Relaxed crystal structures

GeSe (P63mc), relaxed in r2SCAN+rVV10:
{"group": "P6_3mc", "cell": {"a": 3.615, "c": 10.858}, "sites": [["Ge", "2b", "1/3", "2/3", 0], ["Se", "2b", "1/3", "2/3", 0.3678]]}

CuSe (P63mc), relaxed in r2SCAN+rVV10:
{"group": "P6_3mc", "cell": {"a": 3.735, "c": 6.553}, "sites": [["Cu", "2b", "1/3", "2/3", 0], ["Se", "2b", "1/3", "2/3", 0.3568]]}

CuTe (P63mc), relaxed in r2SCAN+rVV10:
{"group": "P6_3mc", "cell": {"a": 3.985, "c": 7.085}, "sites": [["Cu", "2b", "1/3", "2/3", 0], ["Te", "2b", "1/3", "2/3", 0.3537]]}

CuPo (P63mc), relaxed in r2SCAN+rVV10:
{"group": "P6_3mc", "cell": {"a": 4.088, "c": 7.424}, "sites": [["Cu", "2b", "1/3", "2/3", 0], ["Po", "2b", "1/3", "2/3", 0.3493]]}

FeTe (Cmc21), relaxed in r2SCAN+rVV10:
{"group": "Cmc2_1", "cell": {"a": 4.39, "b": 7.151, "c": 7.053}, "sites": [["Fe", "4a", 0, 0.1543, 0], ["Te", "4a", 0, 0.1893, 0.3716]]}
